Relaxed structures from a DFT study of an adlayer of Cp on Pt(111)

They can include metastable forms and reference structures, such as a clean host or a free molecule. Learned potentials proposed many of the starting structures, and made any amorphous part.

A slab (C20H20Pt100), relaxed in rev-vdW-DF2 with the first 50 atoms held:
140
Lattice="13.9799 0 0 -6.99 12.107 0 0 0 25" pbc="T T F"
Pt 0 0 6
Pt 2.796 0 6
Pt 5.592 0 6
Pt 8.388 0 6
Pt 11.184 0 6
Pt -1.398 2.421 6
Pt 1.398 2.421 6
Pt 4.194 2.421 6
Pt 6.99 2.421 6
Pt 9.786 2.421 6
Pt -2.796 4.843 6
Pt 0 4.843 6
Pt 2.796 4.843 6
Pt 5.592 4.843 6
Pt 8.388 4.843 6
Pt -4.194 7.264 6
Pt -1.398 7.264 6
Pt 1.398 7.264 6
Pt 4.194 7.264 6
Pt 6.99 7.264 6
Pt -5.592 9.686 6
Pt -2.796 9.686 6
Pt 0 9.686 6
Pt 2.796 9.686 6
Pt 5.592 9.686 6
Pt 0 1.614 8.283
Pt 2.796 1.614 8.283
Pt 5.592 1.614 8.283
Pt 8.388 1.614 8.283
Pt 11.184 1.614 8.283
Pt -1.398 4.036 8.283
Pt 1.398 4.036 8.283
Pt 4.194 4.036 8.283
Pt 6.99 4.036 8.283
Pt 9.786 4.036 8.283
Pt -2.796 6.457 8.283
Pt 0 6.457 8.283
Pt 2.796 6.457 8.283
Pt 5.592 6.457 8.283
Pt 8.388 6.457 8.283
Pt -4.194 8.878 8.283
Pt -1.398 8.878 8.283
Pt 1.398 8.878 8.283
Pt 4.194 8.878 8.283
Pt 6.99 8.878 8.283
Pt -5.592 11.3 8.283
Pt -2.796 11.3 8.283
Pt 0 11.3 8.283
Pt 2.796 11.3 8.283
Pt 5.592 11.3 8.283
Pt 12.611 0.811 10.536
Pt 5.586 3.21 10.523
Pt -1.344 5.645 10.542
Pt 4.174 5.637 10.544
Pt 6.996 5.642 10.541
Pt -2.799 8.072 10.522
Pt 0.044 8.104 10.532
Pt -1.384 10.534 10.537
Pt 4.21 10.509 10.506
Pt 1.429 0.777 10.563
Pt 4.202 0.782 10.563
Pt 7.003 0.803 10.639
Pt 9.792 0.864 10.566
Pt -0.037 3.227 10.616
Pt 2.795 3.21 10.551
Pt 11.188 3.225 10.592
Pt 8.43 3.288 10.597
Pt 1.397 5.649 10.564
Pt 9.806 5.674 10.598
Pt 5.543 8.021 10.564
Pt 8.387 8.044 10.568
Pt 2.79 8.062 10.576
Pt 7.003 10.442 10.569
Pt -4.232 10.492 10.623
Pt 1.426 10.561 10.553
Pt 1.34 2.371 12.796
Pt 7.001 2.535 12.782
Pt 2.821 4.75 12.827
Pt 5.562 4.832 12.806
Pt -2.631 4.887 12.788
Pt -1.333 7.31 12.771
Pt 6.81 7.257 12.846
Pt 5.53 9.631 12.812
Pt -2.71 9.684 12.751
Pt 2.817 9.743 12.788
Pt 0.049 9.79 12.813
Pt 6.995 12.033 12.823
Pt 4.272 12.05 12.804
Pt 4.214 2.398 12.868
Pt -4.024 7.27 12.943
Pt 1.348 7.418 12.937
Pt 5.7 0.037 13.013
Pt 8.549 0.101 13.019
Pt 12.558 2.341 13.031
Pt 9.734 2.69 12.985
Pt 0.115 4.832 13.029
Pt 8.303 5.04 13.042
Pt 8.302 9.538 12.989
Pt -4.231 12.021 12.993
Pt 4.072 7.181 13.052
C 10.994 0.399 14.809
C 2.543 5.209 14.828
C 7.396 7.299 14.837
C 9.492 0.572 14.9
C 4.215 1.786 14.884
C 11.656 1.756 14.906
C 1.035 5.354 14.909
C 8.276 6.07 14.925
C 3.177 6.581 14.928
C 8.27 8.537 14.895
C 3.018 0.902 14.969
C 5.386 0.868 14.998
C 9.286 2.032 15.027
C 10.541 2.715 15.032
C 9.654 6.594 15.019
C 0.804 6.809 15.01
C 2.042 7.518 15.03
C -4.329 8.021 15.002
C -3.548 11.638 15.021
C -2.068 11.619 15.034
H 2.053 1.262 15.325
H -0.149 7.239 15.318
H -3.483 8.627 15.328
H 6.341 1.201 15.404
H 8.356 2.474 15.388
H 10.683 3.733 15.393
H 2.992 4.417 15.438
H 10.503 5.998 15.357
H 2.152 8.553 15.355
H -1.497 10.777 15.428
H 4.449 11.691 15.393
H 4.229 2.696 15.495
H 6.49 7.307 15.456
H -4.141 10.834 15.455
H 12.511 1.855 15.589
H 0.499 4.696 15.607
H 7.968 5.276 15.62
H 4.024 6.703 15.618
H 7.952 9.338 15.577
H 1.962 12.016 15.591

A slab (C25H25Pt100), relaxed in rev-vdW-DF2 with the first 50 atoms held:
150
Lattice="13.9799 0 0 -6.99 12.107 0 0 0 25" pbc="T T F"
Pt 0 0 6
Pt 2.796 0 6
Pt 5.592 0 6
Pt 8.388 0 6
Pt 11.184 0 6
Pt -1.398 2.421 6
Pt 1.398 2.421 6
Pt 4.194 2.421 6
Pt 6.99 2.421 6
Pt 9.786 2.421 6
Pt -2.796 4.843 6
Pt 0 4.843 6
Pt 2.796 4.843 6
Pt 5.592 4.843 6
Pt 8.388 4.843 6
Pt -4.194 7.264 6
Pt -1.398 7.264 6
Pt 1.398 7.264 6
Pt 4.194 7.264 6
Pt 6.99 7.264 6
Pt -5.592 9.686 6
Pt -2.796 9.686 6
Pt 0 9.686 6
Pt 2.796 9.686 6
Pt 5.592 9.686 6
Pt 0 1.614 8.283
Pt 2.796 1.614 8.283
Pt 5.592 1.614 8.283
Pt 8.388 1.614 8.283
Pt 11.184 1.614 8.283
Pt -1.398 4.036 8.283
Pt 1.398 4.036 8.283
Pt 4.194 4.036 8.283
Pt 6.99 4.036 8.283
Pt 9.786 4.036 8.283
Pt -2.796 6.457 8.283
Pt 0 6.457 8.283
Pt 2.796 6.457 8.283
Pt 5.592 6.457 8.283
Pt 8.388 6.457 8.283
Pt -4.194 8.878 8.283
Pt -1.398 8.878 8.283
Pt 1.398 8.878 8.283
Pt 4.194 8.878 8.283
Pt 6.99 8.878 8.283
Pt -5.592 11.3 8.283
Pt -2.796 11.3 8.283
Pt 0 11.3 8.283
Pt 2.796 11.3 8.283
Pt 5.592 11.3 8.283
Pt 1.401 0.803 10.537
Pt 9.79 0.797 10.55
Pt 2.814 3.243 10.545
Pt 5.598 3.219 10.527
Pt 11.176 3.227 10.529
Pt 0.002 3.265 10.526
Pt 4.229 5.631 10.547
Pt -2.771 8.065 10.529
Pt 2.798 8.058 10.533
Pt 4.167 0.761 10.562
Pt 7.002 0.771 10.554
Pt 12.581 0.785 10.582
Pt 8.399 3.244 10.582
Pt 1.427 5.644 10.559
Pt 9.764 5.635 10.551
Pt -1.374 5.696 10.567
Pt 7.008 5.657 10.559
Pt 0.054 8.066 10.583
Pt 5.629 8.069 10.559
Pt 8.36 8.093 10.605
Pt -4.172 10.461 10.588
Pt -1.391 10.451 10.597
Pt 1.39 10.514 10.601
Pt 4.21 10.511 10.562
Pt 7.021 10.515 10.601
Pt -4.131 7.257 12.746
Pt 4.201 2.357 12.82
Pt 6.933 2.361 12.759
Pt -1.373 2.491 12.772
Pt 1.433 2.475 12.782
Pt -2.746 4.868 12.799
Pt 4.224 7.275 12.775
Pt 2.839 9.598 12.788
Pt 5.619 9.686 12.832
Pt -1.443 12.067 12.84
Pt -0.009 0.127 12.944
Pt 9.798 2.438 12.86
Pt -0.017 4.847 12.91
Pt 2.904 4.806 12.908
Pt 5.615 4.805 12.874
Pt -1.346 7.305 12.932
Pt 0.08 9.644 12.933
Pt 8.442 4.811 12.973
Pt 1.47 7.147 12.983
Pt 7.033 7.284 13.011
Pt -2.828 9.645 12.963
Pt -5.585 9.695 12.981
Pt -4.238 12.096 12.962
Pt 1.379 12.064 12.986
Pt 4.235 12.099 12.962
C 10.979 0.956 14.947
C 9.78 1.828 14.867
C 6.168 5.096 14.883
C 1.459 6.185 14.882
C -1.28 8.159 14.854
C -5.069 11.736 14.865
C 0.593 0.302 15.01
C 8.616 0.898 14.967
C 7.535 4.516 14.959
C 0.306 5.218 14.99
C 2.663 5.293 14.98
C 8.504 5.572 15.021
C 6.365 6.571 14.994
C 7.77 6.855 15.041
C -2.534 8.949 15
C -0.194 9.194 15.002
C -5.412 10.274 15.032
C 2.112 11.657 15.009
C 3.582 11.689 14.997
H 7.641 1.212 15.342
H 0.578 1.362 15.266
H 11.937 1.351 15.28
H 7.699 3.502 15.315
H 3.599 5.736 15.327
H -3.423 8.382 15.287
H 9.517 5.477 15.415
H -0.661 5.553 15.37
H 5.587 7.238 15.367
H 0.789 8.873 15.359
H 1.588 10.808 15.432
H 4.164 10.854 15.384
H 2.717 0.041 15.509
H 9.783 2.732 15.488
C 0.845 3.972 15.517
C 2.22 4.008 15.511
H 5.395 4.625 15.502
H -1.204 7.288 15.524
H 8.211 7.754 15.463
H -4.649 9.625 15.453
H 1.447 7.04 15.578
C -2.181 10.204 15.648
C -0.823 10.355 15.634
C 7.263 10.229 15.697
C 6.72 11.479 15.726
H 0.216 3.148 15.848
H 2.89 3.197 15.798
H -2.888 10.933 16.033
H -0.301 11.235 16.004
H 6.804 9.328 16.103
H 5.777 11.747 16.191

A slab (C25H25Pt100), relaxed in rev-vdW-DF2 with the first 50 atoms held:
150
Lattice="13.9799 0 0 -6.99 12.107 0 0 0 25" pbc="T T F"
Pt 0 0 6
Pt 2.796 0 6
Pt 5.592 0 6
Pt 8.388 0 6
Pt 11.184 0 6
Pt -1.398 2.421 6
Pt 1.398 2.421 6
Pt 4.194 2.421 6
Pt 6.99 2.421 6
Pt 9.786 2.421 6
Pt -2.796 4.843 6
Pt 0 4.843 6
Pt 2.796 4.843 6
Pt 5.592 4.843 6
Pt 8.388 4.843 6
Pt -4.194 7.264 6
Pt -1.398 7.264 6
Pt 1.398 7.264 6
Pt 4.194 7.264 6
Pt 6.99 7.264 6
Pt -5.592 9.686 6
Pt -2.796 9.686 6
Pt 0 9.686 6
Pt 2.796 9.686 6
Pt 5.592 9.686 6
Pt 0 1.614 8.283
Pt 2.796 1.614 8.283
Pt 5.592 1.614 8.283
Pt 8.388 1.614 8.283
Pt 11.184 1.614 8.283
Pt -1.398 4.036 8.283
Pt 1.398 4.036 8.283
Pt 4.194 4.036 8.283
Pt 6.99 4.036 8.283
Pt 9.786 4.036 8.283
Pt -2.796 6.457 8.283
Pt 0 6.457 8.283
Pt 2.796 6.457 8.283
Pt 5.592 6.457 8.283
Pt 8.388 6.457 8.283
Pt -4.194 8.878 8.283
Pt -1.398 8.878 8.283
Pt 1.398 8.878 8.283
Pt 4.194 8.878 8.283
Pt 6.99 8.878 8.283
Pt -5.592 11.3 8.283
Pt -2.796 11.3 8.283
Pt 0 11.3 8.283
Pt 2.796 11.3 8.283
Pt 5.592 11.3 8.283
Pt 4.148 0.771 10.541
Pt 7.012 0.783 10.537
Pt 9.788 0.795 10.546
Pt 0.004 3.236 10.525
Pt 5.609 3.225 10.518
Pt 11.181 3.215 10.522
Pt 1.439 5.636 10.55
Pt 9.774 5.648 10.539
Pt -1.37 5.683 10.539
Pt 7.023 5.663 10.546
Pt -2.762 8.082 10.541
Pt 2.796 8.05 10.532
Pt 5.633 8.059 10.535
Pt 4.188 10.509 10.548
Pt 1.376 0.844 10.64
Pt 12.58 0.774 10.604
Pt 2.794 3.224 10.568
Pt 8.415 3.253 10.573
Pt 4.224 5.611 10.556
Pt 0.058 8.076 10.614
Pt 8.364 8.116 10.616
Pt -4.182 10.473 10.643
Pt -1.397 10.461 10.58
Pt 1.372 10.508 10.623
Pt 7.029 10.529 10.583
Pt -4.131 7.255 12.735
Pt 5.571 0.036 12.782
Pt 4.266 2.378 12.795
Pt 6.986 2.378 12.754
Pt -1.395 2.495 12.783
Pt -2.765 4.846 12.793
Pt -0.041 4.849 12.817
Pt 4.249 7.286 12.762
Pt 2.811 9.573 12.797
Pt 5.558 9.66 12.759
Pt 9.805 2.43 12.868
Pt 3.033 4.816 12.919
Pt 5.709 4.817 12.874
Pt -1.35 7.221 12.896
Pt -0.026 0.115 12.991
Pt 2.795 0.089 12.983
Pt 1.403 2.585 12.999
Pt 8.477 4.803 12.977
Pt 1.464 7.109 12.985
Pt 7.055 7.272 13.008
Pt 0.039 9.649 12.989
Pt -5.608 9.739 13.025
Pt -2.795 9.68 12.98
Pt 1.39 12.07 12.988
Pt 4.191 12.087 12.964
C 0.543 4.862 14.805
C 9.78 1.822 14.878
C 1.402 3.623 14.893
C 6.229 5.115 14.893
C 1.445 6.079 14.884
C -1.244 7.858 14.906
C 0.744 0.336 15.006
C 8.604 0.906 14.977
C 10.969 0.935 14.957
C 2.788 4.114 14.99
C 7.587 4.515 14.973
C 2.812 5.538 14.986
C 8.572 5.555 15.025
C 6.448 6.589 14.998
C 7.859 6.847 15.037
C -2.488 8.647 14.988
C -0.143 8.873 14.994
C -2.181 10.045 15.025
C 7.429 10.12 15.022
C -0.725 10.177 15.022
C -5.145 10.367 15.035
C 6.75 11.413 15.01
C 2.085 11.66 15.024
C 3.551 11.673 15.009
C -4.886 11.845 14.955
H 7.63 1.234 15.345
H 11.93 1.322 15.293
H 3.614 3.474 15.305
H 7.737 3.498 15.327
H 3.653 6.149 15.311
H -3.418 8.176 15.299
H 0.545 1.324 15.4
H -0.364 4.868 15.424
H 9.587 5.446 15.409
H 5.686 7.263 15.391
H 0.846 8.653 15.39
H 6.941 9.232 15.417
H 4.099 10.819 15.404
H -0.268 11.084 15.404
H 5.764 11.53 15.431
H 9.795 2.725 15.501
H 5.45 4.665 15.519
H -1.181 6.954 15.523
H 8.32 7.738 15.456
H -4.459 9.693 15.53
H -2.786 10.832 15.46
H 1.567 10.813 15.46
H 2.854 0.173 15.63
H 1.171 6.842 15.621
H 1.1 2.889 15.65

A slab (C25H25Pt100), relaxed in rev-vdW-DF2 with the first 50 atoms held:
150
Lattice="13.9799 0 0 -6.99 12.107 0 0 0 25" pbc="T T F"
Pt 0 0 6
Pt 2.796 0 6
Pt 5.592 0 6
Pt 8.388 0 6
Pt 11.184 0 6
Pt -1.398 2.421 6
Pt 1.398 2.421 6
Pt 4.194 2.421 6
Pt 6.99 2.421 6
Pt 9.786 2.421 6
Pt -2.796 4.843 6
Pt 0 4.843 6
Pt 2.796 4.843 6
Pt 5.592 4.843 6
Pt 8.388 4.843 6
Pt -4.194 7.264 6
Pt -1.398 7.264 6
Pt 1.398 7.264 6
Pt 4.194 7.264 6
Pt 6.99 7.264 6
Pt -5.592 9.686 6
Pt -2.796 9.686 6
Pt 0 9.686 6
Pt 2.796 9.686 6
Pt 5.592 9.686 6
Pt 0 1.614 8.283
Pt 2.796 1.614 8.283
Pt 5.592 1.614 8.283
Pt 8.388 1.614 8.283
Pt 11.184 1.614 8.283
Pt -1.398 4.036 8.283
Pt 1.398 4.036 8.283
Pt 4.194 4.036 8.283
Pt 6.99 4.036 8.283
Pt 9.786 4.036 8.283
Pt -2.796 6.457 8.283
Pt 0 6.457 8.283
Pt 2.796 6.457 8.283
Pt 5.592 6.457 8.283
Pt 8.388 6.457 8.283
Pt -4.194 8.878 8.283
Pt -1.398 8.878 8.283
Pt 1.398 8.878 8.283
Pt 4.194 8.878 8.283
Pt 6.99 8.878 8.283
Pt -5.592 11.3 8.283
Pt -2.796 11.3 8.283
Pt 0 11.3 8.283
Pt 2.796 11.3 8.283
Pt 5.592 11.3 8.283
Pt 9.785 0.789 10.548
Pt 0.009 3.238 10.522
Pt 5.602 3.214 10.528
Pt 11.175 3.218 10.525
Pt 1.445 5.634 10.55
Pt 9.766 5.639 10.54
Pt -1.375 5.687 10.544
Pt 7.014 5.661 10.549
Pt -2.772 8.07 10.523
Pt 2.8 8.053 10.534
Pt 5.637 8.073 10.548
Pt 4.164 0.757 10.562
Pt 7 0.763 10.55
Pt 12.577 0.782 10.589
Pt 1.401 0.852 10.606
Pt 2.804 3.226 10.575
Pt 8.402 3.242 10.581
Pt 4.227 5.615 10.563
Pt 0.056 8.06 10.579
Pt 8.364 8.105 10.598
Pt -1.395 10.445 10.603
Pt -4.174 10.483 10.594
Pt 1.384 10.506 10.603
Pt 4.212 10.508 10.561
Pt 7.034 10.537 10.595
Pt -4.128 7.26 12.736
Pt 4.239 2.321 12.806
Pt 6.957 2.338 12.757
Pt -1.393 2.494 12.771
Pt -2.764 4.861 12.786
Pt -0.047 4.867 12.803
Pt 4.263 7.306 12.764
Pt 2.838 9.591 12.784
Pt 5.638 9.698 12.823
Pt -1.443 12.048 12.844
Pt 9.798 2.413 12.864
Pt 3.026 4.811 12.921
Pt 5.705 4.805 12.872
Pt -1.351 7.289 12.915
Pt 0.075 9.623 12.949
Pt 2.734 0.013 13.012
Pt -0.011 0.141 12.956
Pt 1.399 2.569 12.992
Pt 8.473 4.798 12.971
Pt 1.463 7.131 12.976
Pt 7.06 7.293 13.011
Pt -2.818 9.636 12.977
Pt -5.567 9.705 12.97
Pt 1.377 12.039 12.984
Pt 4.236 12.092 12.963
C 0.511 4.875 14.798
C 9.783 1.796 14.872
C 1.367 3.631 14.886
C 6.222 5.115 14.889
C 1.413 6.092 14.876
C -1.278 8.083 14.857
C -5.122 11.718 14.898
C 0.504 0.22 15.04
C 8.61 0.879 14.968
C 10.975 0.911 14.954
C 2.752 4.121 14.99
C 7.581 4.519 14.969
C 2.778 5.548 14.984
C 8.562 5.563 15.016
C 6.436 6.589 14.994
C 7.845 6.854 15.033
C -2.534 8.872 15.007
C -0.195 9.123 15.016
C -5.405 10.24 15.033
C 2.09 11.632 15.004
C 3.56 11.649 14.991
H 7.635 1.201 15.34
H 0.415 1.26 15.349
H 11.934 1.291 15.302
H 3.573 3.481 15.317
H 7.735 3.503 15.323
H 3.619 6.155 15.316
H -3.428 8.306 15.277
H -0.403 4.888 15.404
H 9.577 5.459 15.402
H 5.673 7.266 15.382
H 8.301 7.748 15.447
H 0.795 8.808 15.361
H -4.615 9.617 15.439
H 1.56 10.787 15.426
H 4.129 10.801 15.366
H 9.794 2.7 15.495
H 5.443 4.663 15.514
H -1.199 7.183 15.489
H 2.641 0.038 15.562
H 1.054 2.87 15.612
H 1.129 6.88 15.585
C -2.188 10.128 15.653
C 7.27 10.123 15.69
C -0.828 10.279 15.65
C 6.669 11.342 15.73
H -2.897 10.862 16.024
H -0.31 11.163 16.018
H 6.854 9.199 16.09
H 5.716 11.564 16.197

A slab (C25H25Pt100), relaxed in rev-vdW-DF2 with the first 50 atoms held:
150
Lattice="13.9799 0 0 -6.99 12.107 0 0 0 25" pbc="T T F"
Pt 0 0 6
Pt 2.796 0 6
Pt 5.592 0 6
Pt 8.388 0 6
Pt 11.184 0 6
Pt -1.398 2.421 6
Pt 1.398 2.421 6
Pt 4.194 2.421 6
Pt 6.99 2.421 6
Pt 9.786 2.421 6
Pt -2.796 4.843 6
Pt 0 4.843 6
Pt 2.796 4.843 6
Pt 5.592 4.843 6
Pt 8.388 4.843 6
Pt -4.194 7.264 6
Pt -1.398 7.264 6
Pt 1.398 7.264 6
Pt 4.194 7.264 6
Pt 6.99 7.264 6
Pt -5.592 9.686 6
Pt -2.796 9.686 6
Pt 0 9.686 6
Pt 2.796 9.686 6
Pt 5.592 9.686 6
Pt 0 1.614 8.283
Pt 2.796 1.614 8.283
Pt 5.592 1.614 8.283
Pt 8.388 1.614 8.283
Pt 11.184 1.614 8.283
Pt -1.398 4.036 8.283
Pt 1.398 4.036 8.283
Pt 4.194 4.036 8.283
Pt 6.99 4.036 8.283
Pt 9.786 4.036 8.283
Pt -2.796 6.457 8.283
Pt 0 6.457 8.283
Pt 2.796 6.457 8.283
Pt 5.592 6.457 8.283
Pt 8.388 6.457 8.283
Pt -4.194 8.878 8.283
Pt -1.398 8.878 8.283
Pt 1.398 8.878 8.283
Pt 4.194 8.878 8.283
Pt 6.99 8.878 8.283
Pt -5.592 11.3 8.283
Pt -2.796 11.3 8.283
Pt 0 11.3 8.283
Pt 2.796 11.3 8.283
Pt 5.592 11.3 8.283
Pt 4.152 0.771 10.545
Pt 7.014 0.777 10.542
Pt 9.791 0.786 10.548
Pt 0.006 3.236 10.52
Pt 5.604 3.225 10.523
Pt 11.178 3.212 10.523
Pt 9.773 5.641 10.538
Pt -1.371 5.683 10.538
Pt 7.019 5.665 10.548
Pt -2.761 8.083 10.539
Pt 2.802 8.054 10.538
Pt 5.638 8.073 10.55
Pt 1.391 0.848 10.602
Pt 12.576 0.775 10.589
Pt 2.797 3.234 10.565
Pt 8.41 3.247 10.579
Pt 1.44 5.643 10.551
Pt 4.225 5.621 10.562
Pt 0.063 8.075 10.618
Pt 8.365 8.109 10.597
Pt -4.167 10.481 10.606
Pt -1.385 10.457 10.58
Pt 1.38 10.503 10.626
Pt 4.205 10.504 10.561
Pt 7.033 10.533 10.594
Pt -4.141 7.252 12.727
Pt 5.546 0.021 12.782
Pt 4.233 2.352 12.79
Pt 6.965 2.366 12.756
Pt -1.389 2.481 12.775
Pt -2.766 4.839 12.789
Pt -0.039 4.843 12.81
Pt 4.261 7.307 12.771
Pt 2.835 9.586 12.797
Pt 5.629 9.696 12.823
Pt 9.807 2.415 12.869
Pt 3.029 4.81 12.918
Pt 5.707 4.821 12.871
Pt -1.354 7.221 12.891
Pt 2.711 0.04 13.008
Pt -0.021 0.128 12.968
Pt 1.397 2.555 12.982
Pt 8.472 4.797 12.973
Pt 1.469 7.111 12.996
Pt 7.057 7.296 13.017
Pt -5.586 9.71 12.978
Pt -2.821 9.684 12.968
Pt 0.029 9.652 12.996
Pt 1.396 12.066 12.986
Pt 4.238 12.088 12.97
C 0.534 4.828 14.801
C 9.805 1.8 14.88
C 1.391 3.586 14.881
C 6.224 5.113 14.891
C 1.435 6.046 14.887
C -1.276 7.859 14.903
C -5.12 11.722 14.9
C 8.629 0.885 14.976
C 10.995 0.911 14.96
C 2.777 4.077 14.983
C 7.584 4.518 14.971
C 2.801 5.503 14.987
C 8.564 5.563 15.018
C 6.436 6.587 15.001
C 7.845 6.852 15.037
C -2.526 8.636 14.978
C -0.184 8.882 14.999
C -2.237 10.038 15.018
C -5.391 10.236 15.036
C -0.777 10.183 15.024
C 2.107 11.637 15.011
C 3.577 11.649 15
C 0.498 0.207 15.051
H 11.957 1.287 15.305
H 3.602 3.435 15.296
H 7.739 3.502 15.327
H 3.642 6.11 15.322
H -3.457 8.162 15.282
H 0.401 1.248 15.357
H 7.658 1.213 15.352
H -0.376 4.832 15.415
H 9.58 5.457 15.402
H 5.673 7.262 15.39
H 0.8 8.665 15.409
H -4.59 9.619 15.44
H -2.869 10.809 15.448
H 1.581 10.791 15.443
H 4.144 10.8 15.373
H -0.32 11.089 15.409
H 9.819 2.704 15.502
H 5.446 4.657 15.514
H -1.208 6.954 15.518
H 8.297 7.748 15.451
H 2.635 0.043 15.576
H 1.086 2.825 15.61
H 1.159 6.812 15.621
C 7.298 10.114 15.724
C 6.684 11.325 15.761
H 6.895 9.188 16.131
H 5.731 11.538 16.233

A slab (C30H30Pt100), relaxed in rev-vdW-DF2 with the first 50 atoms held:
160
Lattice="13.9799 0 0 -6.99 12.107 0 0 0 25" pbc="T T F"
Pt 0 0 6
Pt 2.796 0 6
Pt 5.592 0 6
Pt 8.388 0 6
Pt 11.184 0 6
Pt -1.398 2.421 6
Pt 1.398 2.421 6
Pt 4.194 2.421 6
Pt 6.99 2.421 6
Pt 9.786 2.421 6
Pt -2.796 4.843 6
Pt 0 4.843 6
Pt 2.796 4.843 6
Pt 5.592 4.843 6
Pt 8.388 4.843 6
Pt -4.194 7.264 6
Pt -1.398 7.264 6
Pt 1.398 7.264 6
Pt 4.194 7.264 6
Pt 6.99 7.264 6
Pt -5.592 9.686 6
Pt -2.796 9.686 6
Pt 0 9.686 6
Pt 2.796 9.686 6
Pt 5.592 9.686 6
Pt 0 1.614 8.283
Pt 2.796 1.614 8.283
Pt 5.592 1.614 8.283
Pt 8.388 1.614 8.283
Pt 11.184 1.614 8.283
Pt -1.398 4.036 8.283
Pt 1.398 4.036 8.283
Pt 4.194 4.036 8.283
Pt 6.99 4.036 8.283
Pt 9.786 4.036 8.283
Pt -2.796 6.457 8.283
Pt 0 6.457 8.283
Pt 2.796 6.457 8.283
Pt 5.592 6.457 8.283
Pt 8.388 6.457 8.283
Pt -4.194 8.878 8.283
Pt -1.398 8.878 8.283
Pt 1.398 8.878 8.283
Pt 4.194 8.878 8.283
Pt 6.99 8.878 8.283
Pt -5.592 11.3 8.283
Pt -2.796 11.3 8.283
Pt 0 11.3 8.283
Pt 2.796 11.3 8.283
Pt 5.592 11.3 8.283
Pt 9.788 0.782 10.526
Pt 12.564 0.755 10.525
Pt 0.016 3.248 10.515
Pt 8.352 3.222 10.519
Pt 11.202 3.25 10.494
Pt 1.408 5.676 10.541
Pt 4.213 5.659 10.495
Pt -2.764 8.043 10.54
Pt 2.814 8.096 10.54
Pt 0.028 8.158 10.542
Pt -4.248 10.49 10.53
Pt -1.385 10.563 10.548
Pt 1.342 0.765 10.647
Pt 4.109 0.813 10.56
Pt 6.941 0.846 10.637
Pt 2.78 3.188 10.609
Pt 5.554 3.208 10.607
Pt -1.347 5.686 10.609
Pt 7.039 5.652 10.612
Pt 8.432 8.011 10.579
Pt 5.649 8.062 10.614
Pt 4.182 10.437 10.635
Pt 6.988 10.437 10.6
Pt 1.394 10.562 10.638
Pt 9.852 5.631 10.659
Pt 12.553 2.353 12.72
Pt 9.877 2.457 12.693
Pt -2.848 9.71 12.68
Pt 2.851 4.878 12.787
Pt 5.534 4.904 12.806
Pt 1.464 7.28 12.816
Pt 4.221 7.263 12.837
Pt 5.301 0.127 12.934
Pt 1.255 2.398 12.919
Pt 8.465 4.761 12.914
Pt 0.106 4.979 12.907
Pt -1.269 7.45 12.905
Pt 8.406 9.497 12.934
Pt -0.064 10.069 12.921
Pt 4.081 12.02 12.891
Pt 6.832 12.018 12.948
Pt 8.394 0.272 12.988
Pt 6.748 2.493 12.985
Pt -2.623 4.808 13.011
Pt -4.003 7.179 12.998
Pt 2.708 9.619 13.035
Pt 5.619 9.575 13.036
Pt -4.422 11.993 13.015
Pt 3.972 2.471 13.096
Pt 7.034 7.149 13.069
C 9.466 2.543 14.706
C -1.152 2.786 14.723
C 0.345 2.824 14.807
C 8.619 3.776 14.803
C 0.981 7.754 14.784
C -0.516 8.029 14.808
C 5.969 11.727 14.849
C 4.56 0.371 14.868
C 8.597 1.334 14.863
C -1.704 4.178 14.865
C 8.587 8.673 14.856
C 1.704 9.057 14.896
C -0.635 9.492 14.924
C 7.247 1.867 15.043
C 7.247 3.291 14.998
C 0.683 4.237 14.972
C -0.505 5.013 15.008
C -4.137 7.867 15.019
C 0.657 10.086 14.999
C -3.744 11.773 15.038
C 4.508 12.066 14.983
C 4.213 1.823 15.144
C 7.489 7.656 15.119
C 5.967 10.254 15.068
H -3.216 8.413 15.248
H 11.188 0.956 15.275
H 10.391 2.569 15.282
H 1.667 4.592 15.282
H -1.546 9.97 15.28
H -3.709 10.701 15.256
H 12.369 2.03 15.355
H 6.445 3.934 15.365
H 8.989 4.569 15.45
H -0.543 5.992 15.448
H 1.361 6.945 15.421
H 6.9 9.835 15.405
H 0.834 11.087 15.381
H 13.643 0.195 15.497
H 6.475 1.27 15.502
H 0.82 2.086 15.451
H 4.983 2.499 15.514
H -1.147 7.497 15.534
H 6.513 7.99 15.472
H -5.4 9.568 15.505
H -1.638 12.046 15.51
H 8.94 0.567 15.564
H 11.46 4.338 15.585
H 2.551 9.072 15.579
C 4.764 9.928 15.821
C 3.919 10.991 15.776
C 2.461 0.52 15.931
C 8.123 6.62 15.93
C 9.479 6.749 15.889
C 3.012 1.764 15.977
H 2.932 11.044 16.232
H 4.576 8.956 16.28
H 1.551 0.195 16.439
H 10.208 6.099 16.378
H 2.623 2.623 16.525
H 7.561 5.848 16.456
